Relaxed surfaces of TiRbCsNa2O4 (Ima2)

Miller indices refer to the conventional cell with roughly a = 12.2 Å, b = 9.3 Å, c = 5.6 Å. A slab's termination, or an adsorbate's site, needn't be the most stable one. Unless it was free, the lattice is the bulk crystal's, which may come from another functional.

A (211) slab (6 Cs, 12 Na, 24 O, 6 Rb and 6 Ti atoms), relaxed in r2SCAN+rVV10 with the first 20 atoms held:
54
Lattice="8.1801 0 0 -3.3099 10.4164 0 0 0 27.5605" pbc="T T F"
O -3.114 10.054 11.764
O 0.232 9.312 11.993
Cs 5.841 1.187 12.503
Na 1.986 0.681 12.604
Na 0.343 5.893 12.594
O 3.056 2.639 12.831
O 2.516 5.483 13.339
O 0.236 3.579 13.379
Cs 5.49 4.763 13.437
Ti 2.002 3.78 13.783
Ti 0.347 8.988 13.783
O -0.249 7.322 14.218
O 2.117 9.117 14.24
Rb 5.164 8.394 14.423
O -0.72 10.189 14.666
Na 3.676 1.698 15.002
Na 2.034 6.91 14.992
Rb 0.039 1.431 15.427
O 2.192 3.406 15.567
O 5.538 2.664 15.796
O 6.126 5.755 8.203
Cs 0.198 7.35 8.154
Na 4.913 7.61 8.661
Na 6.873 2.168 8.807
O -1.904 9.273 9.196
O 3.376 10.28 9.368
Cs 3.668 0.647 9.498
O 0.776 1.757 9.77
Ti 6.24 5.288 9.925
Ti 0.219 0.03 9.979
O 5.877 3.518 10.323
O -0.224 5.659 10.484
Rb 3.062 4.273 10.561
O 5.06 6.404 10.791
Na -0.051 3.318 11.13
Na -1.573 8.169 11.192
Rb 2.907 8.112 11.542
Cs -0.352 4.891 16.215
Na 3.949 4.594 16.343
Na 2.387 9.63 16.375
O 5.297 6.441 16.686
O 2.429 7.165 17.193
Cs -0.6 8.646 17.216
O 4.55 9.323 17.163
Ti 5.506 2.351 17.593
Ti 4.18 7.566 17.607
O 4.828 0.677 17.855
Rb 2.162 1.94 18.072
O 7.245 2.41 18.177
O 4.353 3.589 18.362
Na 6.952 0.169 18.788
Na 5.625 5.324 18.829
O 4.441 7.153 19.335
Rb 2.395 5.484 19.41

A (110) slab (4 Cs, 8 Na, 16 O, 4 Rb and 4 Ti atoms), relaxed in r2SCAN+rVV10 with the first 14 atoms held:
36
Lattice="5.7143 0 0 2.8571 7.6649 0 0 0 30.4893" pbc="T T F"
Cs 4.511 4.553 12.438
O 4.713 1.505 13.238
Ti 0.017 0 13.379
O 7.571 6.16 13.52
Cs 1.653 3.112 14.32
Na 5.754 6.626 14.751
O 1.024 0.173 14.901
O 4.713 4.577 15.589
Na 2.897 5.886 15.716
Rb 4.591 1.669 16.205
O 6.739 6.348 16.847
Ti 5.731 4.834 17.078
O 6.739 3.32 17.309
Rb 1.734 0.333 17.951
Na 4.932 2.931 8.268
O 1.178 2.265 8.736
Rb 4.497 7.273 8.93
O 3.457 4.385 9.202
Ti 2.545 2.881 9.74
O 3.73 1.471 9.862
Rb 7.387 5.98 10.703
Na 5.731 1.791 10.942
O 1.852 3.191 11.399
O 3.873 7.484 11.838
Na 2.876 1.105 12.023
Na 2.95 3.735 18.37
O 4.742 5.105 18.598
O 3.954 1.725 18.953
Na 5.829 3.036 19.486
Cs 7.379 6.527 19.707
Ti 3.289 1.954 20.642
O 2.116 3.369 20.624
O 2.365 0.446 21.117
O 4.681 2.439 21.682
Cs 4.424 5.234 21.748
Na 0.943 1.856 22.14

A (011) slab (6 Cs, 12 Na, 24 O, 6 Rb and 6 Ti atoms), relaxed in r2SCAN+rVV10 with the first 18 atoms held:
54
Lattice="8.1801 0 0 -0.8785 8.1328 0 0 0 29.7304" pbc="T T F"
Rb 0.737 5.377 13.061
Na 1.617 1.814 13.16
Na 5.28 5.869 13.16
O 6.779 0.1 13.272
O 3.9 2.684 13.272
Rb 6.667 2.871 14.347
O 3.419 5.468 14.345
O 0.54 8.053 14.345
Ti 3.304 3.68 14.676
Ti 6.955 7.747 14.676
O 1.533 3.298 14.958
O 6.765 5.945 14.958
Cs 4.346 0.285 15.473
O 7.32 0.631 16.112
O 4.371 3.279 16.112
Na 1.312 1.473 16.232
Na 4.975 5.529 16.232
Cs 1.119 5.802 16.669
Na 7.981 0.231 8.31
Na 3.902 3.893 8.31
Rb 2.975 7.87 8.272
O 0.726 2.306 8.393
O 5.866 5.036 8.393
Rb 0.447 5.053 9.325
O 3.501 2.135 9.584
O 5.397 7.776 9.584
Ti 1.703 1.826 9.803
Ti 5.284 5.956 9.803
O 1.475 0.004 9.986
O 3.497 5.534 9.986
Cs 6.393 2.565 10.403
O 1.137 2.821 11.25
Na 3.316 3.727 11.339
O 6.333 5.5 11.25
Na 7 7.764 11.339
Cs 3.151 8.066 11.795
Rb 6.892 3.121 17.755
Na 3.264 3.636 18.022
Na 6.915 7.702 18.022
O 1.901 0.526 18.197
O 3.97 6.013 18.197
Rb 4.694 0.673 19.303
O 1.427 3.319 19.343
O 6.798 5.842 19.343
Ti 1.23 1.51 19.579
Ti 5.02 5.452 19.579
O 7.603 1.139 19.76
O 4.846 3.615 19.76
Cs 1.607 6.345 20.339
Na 3.112 3.15 21.044
Na 6.448 7.498 21.044
O 2.173 1.101 21.053
O 4.512 6.346 21.053
Cs 7.248 3.517 21.362

A (100) slab (4 Cs, 8 Na, 16 O, 4 Rb and 4 Ti atoms), relaxed in r2SCAN+rVV10:
36
Lattice="5.7143 0 0 0 9.3169 0 0 0 28.5538" pbc="T T F"
Cs 2.141 1.179 8.562
Rb 0.778 5.773 8.835
O 4.635 1.031 10.075
O 1.945 3.558 10.137
O 1.064 8.218 10.241
O 4.201 5.554 10.29
Na 5.67 2.984 11.041
Na 3.036 7.493 11.018
Ti 5.671 0.031 11.179
Ti 3.01 4.551 11.242
Na 2.949 1.62 11.49
Na 0.061 6.484 11.581
O 0.923 1.161 12.24
O 2.002 5.689 12.254
O 4.645 8.365 12.34
O 3.896 3.462 12.42
Cs 1.591 8.238 14.138
Rb 1.688 3.411 14.221
Rb 4.545 1.248 14.333
Cs 4.448 5.737 14.416
O 1.038 1.196 16.134
O 1.788 5.61 16.214
O 3.78 3.497 16.314
O 4.859 8.286 16.3
Na 2.918 7.491 16.972
Na 0.092 3.038 17.064
Ti 0.153 0.107 17.312
Ti 2.814 4.627 17.375
Na 2.813 1.674 17.513
Na 0.179 6.482 17.536
O 3.921 5.757 18.312
O 1.344 8.421 18.264
O 4.802 1.101 18.417
O 1.778 3.627 18.479
Rb 3.635 8.202 19.719
Cs 4.999 3.479 19.992

A (010) slab (6 Cs, 12 Na, 24 O, 6 Rb and 6 Ti atoms), relaxed in r2SCAN+rVV10:
54
Lattice="5.7143 0 0 0 12.1738 0 0 0 29.1393" pbc="T T F"
Cs 4.057 9.13 8.35
Rb 2.234 3.043 8.608
Na 0.22 0.136 8.654
Na 0.22 5.951 8.654
O 1.928 7.256 8.81
O 1.928 11.005 8.81
O 4.025 1.029 8.936
O 4.025 5.058 8.936
Ti 2.904 6.152 9.855
Ti 2.904 12.109 9.855
O 1.718 1.024 10.748
O 1.718 5.063 10.748
O 3.837 7.223 11.019
Rb 1.588 9.13 11.002
O 3.837 11.038 11.019
Cs 4.764 3.043 11.055
Na 5.672 6.122 11.667
Na 5.672 12.139 11.667
Na 2.821 6.131 12.798
Na 2.821 12.129 12.798
Rb 4.553 9.13 13.253
O 4.626 1.094 13.529
Cs 1.763 3.043 13.496
O 4.626 4.993 13.529
O 0.956 7.148 13.48
O 0.956 11.112 13.48
Ti 5.649 0 14.57
Ti 5.649 6.087 14.57
O 4.626 7.181 15.61
Cs 1.763 9.13 15.643
O 4.626 11.08 15.61
O 0.956 1.061 15.66
O 0.956 5.025 15.66
Rb 4.553 3.043 15.887
Na 2.821 0.044 16.341
Na 2.821 6.042 16.341
Na 5.672 0.035 17.473
Na 5.672 6.052 17.473
O 3.837 1.136 18.12
Rb 1.588 3.043 18.138
O 3.837 4.951 18.12
Cs 4.764 9.13 18.084
O 1.718 7.111 18.391
O 1.718 11.15 18.391
Ti 2.904 0.065 19.284
Ti 2.904 6.022 19.284
O 4.025 7.116 20.203
O 4.025 11.145 20.203
O 1.928 1.169 20.33
O 1.928 4.918 20.33
Na 0.22 6.223 20.486
Rb 2.234 9.13 20.532
Na 0.22 12.038 20.486
Cs 4.057 3.043 20.789

A (001) slab (8 Cs, 16 Na, 32 O, 8 Rb and 8 Ti atoms), relaxed in r2SCAN+rVV10 with the first 24 atoms held:
72
Lattice="9.3169 0 0 0 12.1738 0 0 0 27.7282" pbc="T T F"
Ti 4.658 0 12.187
Na 7.596 0.008 12.211
Na 1.721 6.095 12.211
Ti 4.658 6.087 12.187
Na 7.596 6.079 12.211
Na 1.721 12.165 12.211
O 5.762 1.062 13.195
O 5.762 5.025 13.195
O 3.555 7.149 13.195
O 3.555 11.112 13.195
Cs 3.514 3.043 13.824
Cs 5.803 9.13 13.824
Rb 8.087 3.043 13.904
Rb 1.23 9.13 13.904
O 1.027 1.109 14.027
O 1.027 4.978 14.027
O 8.29 7.196 14.027
O 8.29 11.064 14.027
Ti 0 0 15.044
Ti 0 6.087 15.044
Na 6.38 0.008 15.068
Na 2.937 6.095 15.068
Na 6.38 6.079 15.068
Na 2.937 12.165 15.068
Rb 9.03 3.043 7.371
Rb 0.287 9.13 7.371
O 1.107 1.057 8.325
O 1.107 5.03 8.325
O 8.21 7.144 8.325
O 8.21 11.117 8.325
Ti 0 0 9.287
Ti 0 6.087 9.287
Na 2.838 0.228 9.366
Na 2.838 5.859 9.366
Na 6.478 6.315 9.366
Na 6.478 11.946 9.366
O 8.192 1.05 10.314
O 8.192 5.037 10.314
O 1.125 7.137 10.314
O 1.125 11.123 10.314
Cs 1.186 3.043 10.739
Cs 8.131 9.13 10.739
Rb 5.996 3.043 10.977
Rb 3.321 9.13 10.977
O 3.642 1.117 11.188
O 3.642 4.97 11.188
O 5.675 7.204 11.188
O 5.675 11.057 11.188
O 8.237 1.07 16.074
O 8.237 5.017 16.074
O 1.08 7.157 16.074
O 1.08 11.104 16.074
Cs 1.22 3.043 16.575
Cs 8.097 9.13 16.575
Rb 5.893 3.043 16.819
Rb 3.424 9.13 16.819
O 3.595 1.087 16.959
O 3.595 5 16.959
O 5.722 7.174 16.959
O 5.722 11.087 16.959
Na 7.487 0.16 17.89
Na 7.487 5.927 17.89
Na 1.83 6.246 17.89
Na 1.83 12.014 17.89
Ti 4.658 0 17.989
Ti 4.658 6.087 17.989
O 5.797 1.036 18.957
O 5.797 5.051 18.957
O 3.52 7.123 18.957
O 3.52 11.138 18.957
Cs 4.338 3.043 20.119
Cs 4.979 9.13 20.119

A (111) slab (10 Cs, 20 Na, 40 O, 10 Rb and 10 Ti atoms), relaxed in r2SCAN+rVV10 with the first 34 atoms held:
90
Lattice="10.9296 0 0 -2.9876 13.1122 0 0 0 28.8684" pbc="T T F"
O 3.876 0.662 12.272
O 4.603 9.784 12.712
O 1.001 0.934 12.823
Cs 8.053 5.381 12.887
Na 2.43 8.705 13.024
Na 7.895 8.72 13.018
Rb 6.59 11.979 12.992
O 2.882 3.334 13.106
O -0.862 7.724 13.537
Na -0.505 2.385 13.614
Na 4.96 2.401 13.608
O 0.888 10.183 13.709
O 8.347 1.362 13.895
Cs 3.115 12.397 14.038
Rb 4.494 5.85 14.06
O -1.987 10.367 14.296
Ti -0.519 9.276 14.428
Ti 4.946 9.276 14.428
O 6.353 8.123 14.533
O -0.862 4.133 14.974
O 3.478 8.395 15.085
Cs -0.399 12.842 15.148
Na 2.43 3.069 15.279
Na 7.895 3.054 15.285
Rb 1.125 6.328 15.253
O 5.36 10.795 15.367
O 4.603 2.073 15.798
Na 1.973 9.846 15.876
Na 7.437 9.861 15.869
O 6.353 4.532 15.97
O -0.105 8.823 16.156
Rb 9.958 0.199 16.321
Cs 8.58 6.746 16.299
O 3.478 4.715 16.557
O 7.31 8.185 8.173
Rb -1.083 9.37 8.225
Na 5.156 7.269 8.386
O 2.712 6.321 8.746
Na 0.429 6.38 8.695
O 4.019 8.856 9.531
Cs 6.147 10.624 9.467
Rb 7.858 4.113 9.619
O 9.355 6.477 9.671
O 0.978 8.539 9.73
Ti 7.818 7.495 9.752
Ti 2.626 7.72 9.87
O 6.429 6.484 10.376
O 2.103 2.339 10.477
Rb 4.029 4.569 10.59
Na 0.025 1.599 10.709
O 8.231 8.98 10.782
Cs 2.684 11.042 10.798
Na 5.44 1.237 10.868
O 7.593 0.315 11.169
Na -0.57 8.029 11.3
O 9.352 2.815 11.521
Na 5.06 7.988 11.467
O 2.88 7.046 11.557
Cs 0.716 4.964 11.916
O 6.482 2.896 11.969
Rb -0.865 11.51 11.967
Ti 2.471 1.82 12.163
Ti 7.953 1.815 12.159
Ti -0.5 3.626 16.721
Ti 4.936 3.623 16.707
O 0.906 2.473 16.836
O 1.501 11.668 17.215
O 8.962 2.749 17.374
Na 4.794 10.477 17.496
Cs 4.863 7.294 17.605
Na -0.654 10.523 17.571
Rb 6.621 0.626 17.734
O -0.017 5.108 17.655
O 7.025 9.506 18.022
Na 2.02 4.145 18.051
O -2.198 12.032 18.082
Na 7.359 3.976 18.21
O 2.992 9.403 18.334
O 5.296 3.212 18.42
O 5.867 12.198 18.496
Cs 3.305 0.769 18.712
Rb 0.815 7.678 18.688
Ti 1.972 10.837 18.819
Ti 7.319 11.12 18.827
O 0.406 10.218 19.549
Cs 10.382 1.268 19.61
O 2.841 12.072 19.792
Na 4.891 11.522 20.449
O 7.433 11.161 20.629
Na -1.325 10.751 20.725

A (112) slab (8 Cs, 16 Na, 32 O, 8 Rb and 8 Ti atoms), relaxed in r2SCAN+rVV10 with the first 29 atoms held:
72
Lattice="8.1801 0 0 -3.7528 14.8634 0 0 0 27.7319" pbc="T T F"
O -2.28 10.515 11.702
Rb -2.391 13.485 11.81
Ti 2.426 14.358 11.855
O 0.655 14.089 12.247
Rb 0.737 7.748 12.439
Na 5.28 8.245 12.371
Na -0.331 1.751 12.719
O 0.54 10.697 12.775
Cs 3.994 2.153 13.043
Ti -1.225 10.516 13.188
O 3.492 14.449 13.344
O 3.9 5.273 13.521
O 3.419 8.255 13.622
Na 1.617 4.414 13.7
Cs 3.467 11.411 13.721
O -1.415 8.907 14.045
Na 0.433 12.783 14.048
O -1.739 11.948 14.211
O 6.779 2.831 14.368
Rb 6.667 5.802 14.475
Ti 3.304 6.674 14.521
O 1.533 6.405 14.913
Na 6.159 0.562 15.037
Rb 1.616 0.064 15.104
O 1.419 3.013 15.441
Na 4.975 8.93 15.385
Cs 1.119 9.333 15.708
Ti -0.347 2.832 15.853
O 4.371 6.765 16.009
O 5.834 5.737 8.397
O 5.713 8.84 8.5
Na 3.794 4.956 8.564
Rb 0.304 5.954 8.645
O 0.777 3.259 9.038
Ti 5.42 7.246 9.292
Na -0.194 1.338 9.628
Cs 3.568 10.153 9.604
Rb 3.908 0.962 9.69
O 3.65 7.112 9.794
Na -1.179 9.447 10.125
O 3.48 3.569 10.3
Ti 1.693 3.296 10.571
O -1.608 7.291 10.771
O 2.963 12.957 10.853
O 6.294 1.109 11.017
Cs 6.354 4.282 10.958
Na 0.936 12.069 11.149
O 1.486 1.619 11.343
Na 3.233 5.673 11.406
O 1.09 4.68 11.605
O 1.072 12.52 16.146
Cs 4.447 3.7 16.254
Na -1.241 11.511 16.337
O 4.341 0.652 16.491
Na 1.256 5.045 16.561
O 7.671 1.216 16.726
O -0.797 4.271 16.891
O 3.938 10.021 17.059
Rb 3.838 12.873 17.193
Ti 0.412 13.825 17.213
O -1.389 13.549 17.484
Na 3.357 7.855 17.624
Rb -1.613 6.957 18.019
O -1.333 9.983 18.003
Na 6.011 0.929 18.136
Cs 1.885 1.358 18.332
Ti 5.078 9.93 18.528
O 1.335 13.835 18.767
Na -1.423 12.169 19.238
O 4.659 8.34 19.273
O 4.707 11.425 19.487
Cs 1.95 11.083 19.6
